Relaxed structures: Fm-3m TiC(100) on P3221 CaIr2P2(10-10)

5 cells of TiC(100) on 1 of CaIr2P2(10-10), with [031] along [1-210]; the film is strained by +2.9% and −3.7% in the plane and +0.4% along its normal. The learned potential PET-MAD placed the film on the substrate, for up to three pairs of terminations. DFT then relaxed up to 6 Å on each side of the interface, with the rest of the substrate held and the rest of the film rigid, and the same atoms of each slab alone.

The interface (30 C, 12 Ca, 24 Ir, 24 P and 30 Ti atoms), relaxed in r2SCAN+rVV10:
120
Lattice="6.5896 0 0 0 7.0403 0 0 0 50.4" pbc="T T F"
Ir 1.979 5.866 7.455
Ca 4.633 6.989 8.114
P 3.176 4.248 8.278
P 1.867 0.382 8.914
P 5.253 2.691 9.411
Ir 2.931 2.338 9.519
Ca 0.815 4.678 10.087
Ir 0.173 1.178 10.242
Ir 4.322 4.68 10.302
P 5.239 6.736 10.905
Ir 2.905 7.038 11.052
P 1.852 2.025 11.547
P 2.931 4.987 12.162
Ca 4.679 2.366 12.397
Ir 4.89 5.867 12.994
Ir 1.596 3.52 13.174
Ca 1.305 0 13.677
P 6.229 4.392 13.998
P 5.09 0.302 14.656
Ir 6.141 2.347 15.161
P 1.859 2.648 15.28
Ir 3.398 1.173 15.937
Ir 0.897 4.694 15.937
Ca 3.98 4.694 15.937
P 1.859 6.739 16.595
Ir 6.141 0 16.714
P 5.09 2.045 17.219
P 6.229 4.995 17.876
Ca 1.305 2.347 18.197
Ir 1.596 5.867 18.701
Ir 4.89 3.52 18.88
Ca 4.6 0 19.384
P 2.935 4.392 19.705
P 1.796 0.302 20.363
Ir 2.846 2.347 20.867
P 5.154 2.648 20.986
Ir 0.104 1.173 21.644
Ca 0.685 4.694 21.644
Ir 4.191 4.694 21.644
P 5.154 6.739 22.302
Ir 2.846 0 22.421
P 1.796 2.045 22.925
P 2.935 4.995 23.583
Ca 4.6 2.347 23.904
Ir 4.89 5.867 24.408
Ir 1.601 3.52 24.573
Ca 1.317 7.022 25.136
P 6.237 4.387 25.398
P 5.084 0.295 26.076
Ir 6.146 2.332 26.536
P 1.873 2.636 26.669
Ir 0.951 4.711 27.31
Ir 3.393 1.129 27.353
Ca 4.049 4.716 27.422
Ir 6.149 0.018 28.134
P 1.853 6.705 28.124
P 5.078 2.034 28.634
P 6.386 5.073 29.294
Ca 1.335 2.424 29.528
Ir 5.049 3.564 30.225
C 3.671 0.918 32.148
C 1.067 2.331 32.078
C 2.343 5.183 32.133
Ti 5.661 1.583 32.232
C 4.971 3.779 32.187
Ti 0.401 4.516 32.198
Ti 4.315 5.912 32.244
C 6.301 6.6 32.172
Ti 1.702 0.23 32.265
Ti 3.005 3.043 32.265
C 1.697 0.244 34.329
C 5.655 1.654 34.313
C 3.012 3.057 34.324
Ti 4.997 3.766 34.342
C 0.379 4.465 34.309
C 4.327 5.876 34.32
Ti 3.672 0.946 34.365
Ti 1.032 2.36 34.358
Ti 2.354 5.17 34.364
Ti 6.31 6.58 34.362
Ti 1.695 0.245 36.504
C 3.674 0.95 36.488
Ti 5.649 1.656 36.502
C 1.035 2.357 36.483
Ti 3.017 3.062 36.501
C 4.991 3.765 36.494
Ti 0.374 4.467 36.5
C 2.355 5.17 36.485
Ti 4.333 5.874 36.501
C 6.307 6.579 36.49
C 1.696 0.244 38.666
Ti 3.672 0.949 38.657
C 5.65 1.653 38.666
Ti 1.036 2.357 38.657
C 3.014 3.061 38.666
Ti 4.99 3.765 38.657
C 0.378 4.469 38.666
Ti 2.354 5.173 38.657
C 4.332 5.877 38.666
Ti 6.308 6.581 38.657
Ti 1.695 0.244 40.805
C 3.671 0.95 40.824
Ti 5.648 1.652 40.805
C 1.036 2.358 40.824
Ti 3.013 3.06 40.805
C 4.989 3.766 40.824
Ti 0.377 4.468 40.805
C 2.354 5.174 40.824
Ti 4.33 5.876 40.805
C 6.307 6.582 40.824
Ti 3.671 0.95 42.901
Ti 1.036 2.358 42.901
Ti 4.989 3.766 42.901
Ti 2.353 5.174 42.901
Ti 6.307 6.582 42.901
C 1.695 0.244 43.003
C 5.649 1.652 43.003
C 3.013 3.06 43.003
C 0.377 4.468 43.003
C 4.331 5.876 43.003

The slab of P3221 CaIr2P2(10-10) alone (12 Ca, 24 Ir and 24 P atoms), relaxed in r2SCAN+rVV10:
60
Lattice="6.5896 0 0 0 7.0403 0 0 0 35.84" pbc="T T F"
Ir 1.979 5.866 6.588
Ca 4.633 6.989 7.248
P 3.176 4.248 7.411
P 1.867 0.382 8.047
P 5.253 2.691 8.545
Ir 2.931 2.338 8.652
Ca 0.815 4.678 9.22
Ir 0.173 1.178 9.375
Ir 4.322 4.68 9.435
P 5.239 6.736 10.038
Ir 2.905 7.038 10.186
P 1.852 2.025 10.681
P 2.931 4.987 11.296
Ca 4.679 2.366 11.53
Ir 4.89 5.867 12.127
Ir 1.596 3.52 12.307
Ca 1.305 0 12.811
P 6.229 4.392 13.132
P 5.09 0.302 13.789
Ir 6.141 2.347 14.294
P 1.859 2.648 14.413
Ir 3.398 1.173 15.071
Ir 0.897 4.694 15.071
Ca 3.98 4.694 15.071
P 1.859 6.739 15.728
Ir 6.141 0 15.847
P 5.09 2.045 16.352
P 6.229 4.995 17.01
Ca 1.305 2.347 17.331
Ir 1.596 5.867 17.834
Ir 4.89 3.52 18.014
Ca 4.6 0 18.517
P 2.935 4.392 18.838
P 1.796 0.302 19.496
Ir 2.846 2.347 20.001
P 5.154 2.648 20.12
Ir 0.104 1.173 20.777
Ca 0.685 4.694 20.777
Ir 4.191 4.694 20.777
P 5.154 6.739 21.435
Ir 2.846 0 21.554
P 1.796 2.045 22.059
P 2.935 4.995 22.716
Ca 4.6 2.347 23.037
Ir 4.89 5.867 23.541
Ir 1.591 3.521 23.716
Ca 1.307 7.015 24.256
P 6.234 4.385 24.547
P 5.086 0.298 25.199
Ir 6.137 2.343 25.718
P 1.878 2.637 25.802
Ir 3.403 1.134 26.494
Ir 0.961 4.7 26.484
Ca 4.086 4.701 26.586
Ir 6.164 0.003 27.243
P 1.859 6.711 27.205
P 5.067 1.955 27.825
P 6.462 5.145 28.512
Ca 1.287 2.395 28.602
Ir 5.264 3.514 29.279

The strained slab of Fm-3m TiC(100) alone (30 C and 30 Ti atoms), relaxed in r2SCAN+rVV10:
60
Lattice="6.5896 0 0 0 7.0403 0 0 0 24" pbc="T T F"
C 3.677 0.963 6.561
C 1.041 2.371 6.561
C 4.995 3.779 6.561
C 2.359 5.187 6.561
C 6.313 6.595 6.561
Ti 1.7 0.259 6.667
Ti 5.654 1.667 6.667
Ti 3.018 3.075 6.667
Ti 0.382 4.483 6.667
Ti 4.336 5.891 6.667
C 1.7 0.258 8.744
C 5.654 1.666 8.744
C 3.018 3.074 8.744
C 0.382 4.482 8.744
C 4.336 5.891 8.744
Ti 3.677 0.962 8.778
Ti 1.041 2.37 8.778
Ti 4.995 3.779 8.778
Ti 2.359 5.186 8.778
Ti 6.313 6.595 8.778
Ti 1.7 0.258 10.927
C 3.677 0.962 10.909
Ti 5.654 1.666 10.927
C 1.041 2.37 10.909
Ti 3.018 3.074 10.926
C 4.995 3.778 10.909
Ti 0.382 4.482 10.926
C 2.359 5.186 10.909
Ti 4.336 5.89 10.926
C 6.313 6.594 10.909
C 1.701 0.257 13.089
Ti 3.677 0.962 13.08
C 5.655 1.665 13.089
Ti 1.041 2.37 13.08
C 3.019 3.074 13.089
Ti 4.995 3.778 13.08
C 0.383 4.482 13.089
Ti 2.359 5.186 13.08
C 4.337 5.89 13.089
Ti 6.313 6.594 13.08
Ti 1.699 0.257 15.229
C 3.676 0.963 15.247
Ti 5.653 1.665 15.229
C 1.04 2.371 15.247
Ti 3.017 3.073 15.229
C 4.994 3.779 15.247
Ti 0.382 4.481 15.229
C 2.358 5.187 15.247
Ti 4.335 5.889 15.229
C 6.312 6.595 15.247
Ti 3.676 0.963 17.324
Ti 1.04 2.371 17.324
Ti 4.994 3.779 17.324
Ti 2.358 5.187 17.324
Ti 6.312 6.595 17.324
C 1.7 0.257 17.427
C 5.654 1.665 17.427
C 3.018 3.073 17.427
C 0.382 4.481 17.427
C 4.336 5.889 17.427
